Relaxed surfaces of AsGaGeO6 (P42nm)

Miller indices refer to the conventional cell with roughly a = 4.4 Å, c = 8.7 Å. A slab's termination, or an adsorbate's site, needn't be the most stable one. Unless it was free, the lattice is the bulk crystal's, which may come from another functional.

A (100) slab (6 As, 6 Ga, 6 Ge and 36 O atoms), relaxed in r2SCAN:
54
Lattice="4.4274 0 0 0 8.6282 0 0 0 26.8015" pbc="T T F"
O 0.522 4.404 6.831
O 0.633 1.279 6.875
O 0.789 7.248 6.979
Ga 0.075 2.876 7.8
Ge 0.129 5.757 7.875
As 0.164 8.617 7.909
O 3.465 1.353 8.639
O 3.51 7.225 8.574
O 3.408 4.354 8.697
O 1.302 0.029 9.252
O 1.348 2.894 9.265
O 1.319 5.699 9.268
Ge 2.264 1.44 10.073
As 2.237 4.309 10.059
Ga 2.286 7.186 10.098
O 3.074 2.906 10.891
O 3.125 5.673 10.926
O 3.176 0.04 10.952
O 0.919 1.362 11.447
O 0.945 4.348 11.406
O 0.882 7.221 11.481
As 0.047 0.003 12.298
Ga 0.039 2.876 12.288
Ge 0.04 5.739 12.29
O 3.597 1.361 13.145
O 3.633 7.221 13.109
O 3.563 4.349 13.175
O 1.35 0.035 13.626
O 1.419 2.907 13.693
O 1.383 5.675 13.657
Ge 2.254 1.425 14.511
As 2.261 4.317 14.504
Ga 2.253 7.19 14.514
O 3.095 2.906 15.32
O 3.159 0.034 15.395
O 3.132 5.676 15.355
O 0.962 4.354 15.85
O 0.912 1.359 15.876
O 0.86 7.22 15.91
Ga 0.072 2.872 16.703
Ge 0.05 5.754 16.728
As 0.023 8.623 16.742
O 3.533 1.385 17.534
O 3.516 4.343 17.55
O 3.562 7.208 17.537
O 1.194 0.04 18.104
O 1.296 2.911 18.227
O 1.252 5.667 18.163
Ge 2.343 1.443 18.926
As 2.377 4.303 18.893
Ga 2.289 7.19 19.002
O 3.003 2.934 19.823
O 2.846 5.594 19.926
O 2.736 0.09 19.97

A (110) slab (8 As, 8 Ga, 8 Ge and 48 O atoms), relaxed in r2SCAN:
72
Lattice="6.2613 0 0 0 8.6282 0 0 0 25.8676" pbc="T T F"
O 0 0.071 6.908
O 0 2.929 6.929
O 0 5.641 6.913
Ge 0 1.43 7.999
As 0 4.323 8.012
Ga 0 7.2 7.954
O 1.972 1.339 8.111
O 4.289 1.339 8.111
O 1.943 4.366 8.069
O 4.319 4.366 8.069
O 1.993 7.231 8.152
O 4.268 7.231 8.152
As 3.131 0.001 8.447
Ga 3.131 2.88 8.35
Ge 3.131 5.74 8.415
O 0 2.901 9.29
O 0 5.676 9.377
O 0 0.037 9.474
O 3.131 0.025 10.176
O 3.131 2.897 10.244
O 3.131 5.695 10.211
Ga 0 2.875 11.219
Ge 0 5.737 11.23
As 0 0.001 11.252
O 1.278 4.342 11.335
O 4.983 4.342 11.335
O 1.232 1.374 11.352
O 5.03 1.374 11.352
As 3.131 4.307 11.446
O 1.177 7.211 11.357
O 5.085 7.211 11.357
Ge 3.131 1.442 11.48
Ga 3.131 7.181 11.52
O 3.131 2.918 12.602
O 3.131 5.648 12.647
O 3.131 0.047 12.693
O 0 0.047 13.175
O 0 5.648 13.22
O 0 2.918 13.265
Ga 0 7.181 14.348
Ge 0 1.442 14.387
As 0 4.307 14.421
O 1.899 1.374 14.515
O 4.362 1.374 14.515
O 1.852 4.342 14.533
O 4.409 4.342 14.533
O 1.954 7.211 14.511
O 4.307 7.211 14.511
As 3.131 0.001 14.616
Ga 3.131 2.875 14.648
Ge 3.131 5.737 14.638
O 0 2.897 15.623
O 0 0.025 15.692
O 0 5.695 15.657
O 3.131 0.037 16.393
O 3.131 5.676 16.491
O 3.131 2.901 16.578
As 0 0.001 17.421
Ga 0 2.88 17.517
Ge 0 5.74 17.453
O 1.138 7.231 17.716
O 5.124 7.231 17.716
O 1.158 1.339 17.757
O 5.103 1.339 17.757
O 1.188 4.366 17.799
O 5.073 4.366 17.799
Ge 3.131 1.43 17.868
As 3.131 4.323 17.856
Ga 3.131 7.2 17.914
O 3.131 2.929 18.938
O 3.131 0.071 18.959
O 3.131 5.641 18.955

A (100) slab (10 As, 10 Ga, 10 Ge and 60 O atoms), relaxed in r2SCAN with the first 36 atoms held:
90
Lattice="4.4274 0 0 0 8.6282 0 0 0 35.6564" pbc="T T F"
O 1.317 0.037 13.611
O 1.352 5.677 13.646
O 1.388 2.906 13.682
Ge 2.214 1.425 14.508
As 2.214 4.317 14.508
Ga 2.214 7.193 14.508
O 3.04 2.906 15.334
O 3.11 0.037 15.404
O 3.075 5.677 15.369
O 0.896 4.351 15.825
O 0.862 1.363 15.86
O 0.826 7.22 15.895
As 0 0.002 16.721
Ga 0 2.878 16.721
Ge 0 5.739 16.721
O 3.602 7.22 17.547
O 3.566 1.363 17.583
O 3.531 4.351 17.618
O 1.317 0.037 18.039
O 1.388 2.906 18.109
O 1.352 5.677 18.073
Ge 2.214 1.425 18.935
As 2.214 4.317 18.935
Ga 2.214 7.193 18.935
O 3.11 0.037 19.832
O 3.04 2.906 19.761
O 3.075 5.677 19.797
O 0.862 1.363 20.287
O 0.896 4.351 20.252
O 0.826 7.22 20.323
As 0 0.002 21.149
Ga 0 2.878 21.149
Ge 0 5.739 21.149
O 3.566 1.363 22.01
O 3.531 4.351 22.045
O 3.602 7.22 21.975
O 0.48 4.405 6.83
O 0.59 1.28 6.874
O 0.746 7.248 6.978
Ga 0.035 2.877 7.8
Ge 0.088 5.757 7.875
As 0.123 8.617 7.908
O 3.426 1.354 8.641
O 3.47 7.226 8.576
O 3.37 4.355 8.7
O 1.264 0.029 9.249
O 1.31 2.895 9.262
O 1.281 5.7 9.265
Ge 2.223 1.441 10.073
As 2.196 4.31 10.06
Ga 2.245 7.186 10.098
O 3.03 2.907 10.894
O 3.081 5.673 10.93
O 3.131 0.04 10.955
O 0.872 1.364 11.44
O 0.899 4.348 11.402
O 0.836 7.221 11.475
As 0.008 0.004 12.294
Ga 4.426 2.878 12.289
Ge 0 5.738 12.291
O 3.562 1.362 13.149
O 3.597 7.222 13.113
O 3.529 4.35 13.186
O 1.315 0.036 22.47
O 1.384 2.908 22.544
O 1.349 5.676 22.508
Ge 2.213 1.424 23.365
As 2.221 4.318 23.362
Ga 2.212 7.192 23.368
O 3.05 2.907 24.181
O 3.086 5.678 24.217
O 3.113 0.034 24.254
O 0.867 1.359 24.726
O 0.917 4.354 24.702
O 0.816 7.221 24.762
Ga 0.031 2.872 25.558
Ge 0.009 5.755 25.584
As 4.41 8.624 25.596
O 3.495 1.386 26.391
O 3.477 4.343 26.408
O 3.524 7.209 26.395
O 1.156 0.041 26.956
O 1.213 5.668 27.016
O 1.257 2.912 27.08
As 2.337 4.303 27.748
Ge 2.302 1.443 27.781
Ga 2.249 7.191 27.857
O 2.96 2.934 28.679
O 2.694 0.091 28.826
O 2.804 5.594 28.782
